Relaxed structures from a DFT study of interstitial N at the coincidence interface of C54 TiSi2(001) with Si-terminated 3C-SiC(111)

They can include metastable forms and reference structures, such as a clean host or a free molecule. Learned potentials proposed many of the starting structures, and made any amorphous part.

A slab (C28NSi70Ti21, net moment 7 μB), relaxed in r2SCAN with the first 23 atoms held:
120
Lattice="7.1153 4.1324 0 -7.1577 4.1324 0 0 0 36.32" pbc="T T F"
Si 2.013 2.316 14.02
Si -1.06 2.913 13.993
Si 0.956 5.28 13.977
Si -2.12 5.855 14.02
Si -0.066 8.226 14.012
Si -4.133 3.515 14.056
Si 4.022 4.667 14.057
C -3.802 5.279 14.547
C 0.277 1.771 14.618
C -0.731 4.649 14.614
C -2.76 2.281 14.693
C 5.426 3.492 14.686
C 2.333 4.121 14.692
C 1.263 7.054 14.693
Ti -1.344 1.059 16.422
Si 0.933 2.021 16.514
Si -1.376 4.418 16.481
Ti 0.907 5.341 16.52
Si -3.173 2.805 16.6
Si 2.775 3.618 16.587
Si -6.112 3.726 16.58
Si -1.448 6.82 16.588
Ti -3.806 5.271 16.728
Si 2.005 2.319 6.497
Si -1.055 2.909 6.499
Si -4.116 3.5 6.497
Si 4.033 4.681 6.497
Si 0.971 5.271 6.499
Si -2.091 5.861 6.495
Si -0.061 8.222 6.499
C 0.308 1.728 7.105
C -2.754 2.319 7.103
C 5.396 3.499 7.1
C 2.334 4.09 7.102
C -0.729 4.681 7.101
C -3.789 5.272 7.102
C 1.302 7.042 7.105
Si 0.305 1.727 9.002
Si -2.756 2.319 8.999
Si 5.393 3.499 8.996
Si 2.332 4.089 8.998
Si -0.733 4.682 8.997
Si -3.791 5.272 8.999
Si 1.302 7.042 9.002
C -1.395 1.135 9.617
C 3.696 2.911 9.618
C 0.629 3.503 9.613
C -2.432 4.092 9.618
C -5.486 4.681 9.623
C 2.664 5.856 9.621
C -0.397 6.453 9.613
Si -1.398 1.135 11.507
Si 3.695 2.909 11.511
Si 0.625 3.494 11.499
Si -2.438 4.093 11.511
Si -5.484 4.683 11.517
Si 2.671 5.859 11.512
Si -0.405 6.46 11.5
C 1.986 2.336 12.121
C -1.083 2.905 12.113
C -4.13 3.482 12.143
C 0.964 5.272 12.117
C -2.089 5.869 12.121
C -0.07 8.229 12.125
C 4.029 4.672 12.152
Ti -0.23 3.203 18.559
Si -0.166 0.465 18.716
Si -2.611 1.711 18.678
Ti -4.899 3.178 18.686
Ti 4.454 3.22 18.677
Si 2.185 4.674 18.694
Si -0.288 5.94 18.738
Si 2.1 1.778 18.829
Si -2.561 4.633 18.83
Si -0.261 1.814 20.804
Ti -2.598 3.166 20.846
Si -0.191 4.582 20.808
Ti 2.149 3.232 20.856
Si -4.971 4.565 20.866
Si 4.583 4.582 20.86
Si 2.09 5.944 20.861
Si -2.634 5.972 20.866
Ti -0.241 7.334 20.861
Ti 0.968 1.136 22.972
Si -1.363 2.543 22.972
Si 3.365 2.521 22.975
Si -3.821 3.866 22.981
Si 0.919 3.87 22.986
Si 5.69 3.868 22.972
Ti -1.417 5.256 22.975
Ti 3.338 5.266 22.988
Si 0.989 6.657 22.984
Ti -1.395 1.127 25.087
Si -3.746 2.533 25.13
Si 0.984 2.546 25.104
Si -6.206 3.851 25.105
Si -1.468 3.856 25.129
Si 3.332 3.863 25.093
Ti -3.79 5.27 25.104
Ti 0.948 5.266 25.127
Si -1.387 6.654 25.113
Si -0.112 0.593 27.205
Si -2.612 1.724 27.231
Si 2.104 1.78 27.222
Ti 4.508 3.139 27.226
Si 2.137 4.507 27.209
Ti -4.979 3.18 27.3
Ti -0.25 3.188 27.315
Si -2.624 4.58 27.286
Si -0.34 5.857 27.253
Si 0.2 7.383 29.077
Si 2.449 5.685 29.239
Si -4.233 4.868 29.259
Ti -2.434 2.972 29.376
Ti 2.24 3.165 29.402
Ti -1.869 5.908 29.431
Si 0.03 1.728 29.568
Si 4.601 4.418 29.615
Si 0.054 4.338 29.721
N -1.526 1.526 30.366

A slab (C28NSi70Ti21, net moment 4 μB), relaxed in r2SCAN with the first 23 atoms held:
120
Lattice="7.1153 4.1324 0 -7.1577 4.1324 0 0 0 36.32" pbc="T T F"
Si 2.013 2.316 14.02
Si -1.06 2.913 13.993
Si 0.956 5.28 13.977
Si -2.12 5.855 14.02
Si -0.066 8.226 14.012
Si -4.133 3.515 14.056
Si 4.022 4.667 14.057
C -3.802 5.279 14.547
C 0.277 1.771 14.618
C -0.731 4.649 14.614
C -2.76 2.281 14.693
C 5.426 3.492 14.686
C 2.333 4.121 14.692
C 1.263 7.054 14.693
Ti -1.344 1.059 16.422
Si 0.933 2.021 16.514
Si -1.376 4.418 16.481
Ti 0.907 5.341 16.52
Si -3.173 2.805 16.6
Si 2.775 3.618 16.587
Si -6.112 3.726 16.58
Si -1.448 6.82 16.588
Ti -3.806 5.271 16.728
N 0.636 3.497 5.492
Si -4.117 3.499 6.398
Si 1.808 2.49 6.526
Si -0.815 2.99 6.529
Si 4.059 4.694 6.507
Si 0.921 5.014 6.527
Si -2.119 5.876 6.504
Si -0.062 8.189 6.509
C -2.659 2.372 6.959
C -3.885 5.326 6.957
C 1.301 6.93 6.961
C 5.396 3.498 7.109
C 0.296 1.645 7.222
C 2.41 4.122 7.22
C -0.796 4.729 7.217
Si -2.727 2.339 8.936
Si -3.825 5.287 8.935
Si 1.305 7.004 8.937
Si 5.393 3.498 9.002
Si 0.299 1.699 9.059
Si 2.358 4.096 9.057
Si -0.754 4.7 9.054
C -1.411 1.137 9.628
C 3.7 2.897 9.629
C 0.628 3.502 9.638
C -2.461 4.104 9.598
C -5.484 4.649 9.603
C 2.689 5.874 9.602
C -0.388 6.464 9.624
Si -1.41 1.137 11.511
Si 3.698 2.896 11.515
Si 0.624 3.494 11.511
Si -2.454 4.096 11.503
Si -5.48 4.668 11.508
Si 2.681 5.869 11.504
Si -0.397 6.468 11.505
C 1.986 2.325 12.118
C -1.092 2.909 12.111
C 0.972 5.276 12.115
C -2.084 5.866 12.121
C -0.071 8.235 12.125
C -4.131 3.482 12.15
C 4.024 4.667 12.152
Ti -0.232 3.2 18.558
Si -0.167 0.464 18.717
Si -2.613 1.711 18.679
Ti -4.901 3.176 18.682
Ti 4.453 3.218 18.679
Si 2.183 4.672 18.694
Si -0.291 5.938 18.738
Si 2.099 1.775 18.828
Si -2.563 4.628 18.83
Si -0.267 1.812 20.802
Ti -2.603 3.164 20.85
Si -0.196 4.578 20.807
Ti 2.146 3.228 20.854
Si -4.973 4.562 20.863
Si 4.578 4.58 20.863
Si 2.087 5.941 20.858
Si -2.639 5.967 20.865
Ti -0.248 7.332 20.861
Ti 0.965 1.135 22.968
Si -1.367 2.536 22.977
Si 3.361 2.518 22.975
Si -3.826 3.862 22.985
Si 0.913 3.865 22.977
Si 5.684 3.865 22.978
Ti -1.421 5.251 22.973
Ti 3.33 5.266 22.99
Si 0.984 6.655 22.976
Ti -1.412 1.121 25.099
Si -3.759 2.531 25.136
Si 0.974 2.543 25.098
Si -6.205 3.848 25.095
Si -1.471 3.852 25.126
Si 3.314 3.862 25.091
Ti -3.793 5.268 25.107
Ti 0.934 5.266 25.115
Si -1.388 6.644 25.114
Si -0.084 0.592 27.163
Si 2.098 1.789 27.225
Ti 4.48 3.126 27.208
Si 2.118 4.546 27.214
Si -2.603 1.723 27.264
Ti -4.976 3.198 27.316
Ti -0.247 3.2 27.299
Si -2.612 4.577 27.294
Si -0.334 5.876 27.256
Si 0.163 7.453 29.084
Si -4.222 4.888 29.258
Si 2.439 5.715 29.261
Ti -2.449 3.01 29.392
Ti 2.232 3.189 29.378
Ti -1.851 5.933 29.422
Si -0.103 1.794 29.496
Si 4.674 4.479 29.456
Si -0.063 4.162 29.826
